Relaxed structures: Ni2Ga with Pt on 3 of 16 Ni sites

The cell and atoms relaxed within their starting symmetry. The learned potential PET-MAD chose the sites of any additives.

The crystal (Ga8Ni13Pt3), relaxed in r2SCAN:
{"group": "P-1", "cell": {"a": 6.52, "b": 6.531, "c": 8.087, "alpha": 71.94, "beta": 71.98, "gamma": 64.97}, "sites": [["Ga", "2i", 0.0365, 0.7067, 0.8174], ["Ga", "2i", 0.0434, 0.7128, 0.3065], ["Ga", "2i", 0.4558, 0.7973, 0.937], ["Ga", "2i", 0.4663, 0.7969, 0.4346], ["Ni", "1a", 0, 0, 0], ["Ni", "2i", 0.1904, 0.5312, 0.5685], ["Ni", "2i", 0.206, 0.5363, 0.0642], ["Ni", "2i", 0.2425, 0.2438, 0.8791], ["Ni", "2i", 0.2545, 0.2473, 0.3729], ["Ni", "2i", 0.2918, 0.9618, 0.6884], ["Ni", "2i", 0.2967, 0.9646, 0.1836], ["Pt", "1b", 0, 0, 0.5], ["Pt", "2i", 0.4972, 0.4982, 0.7469]]}
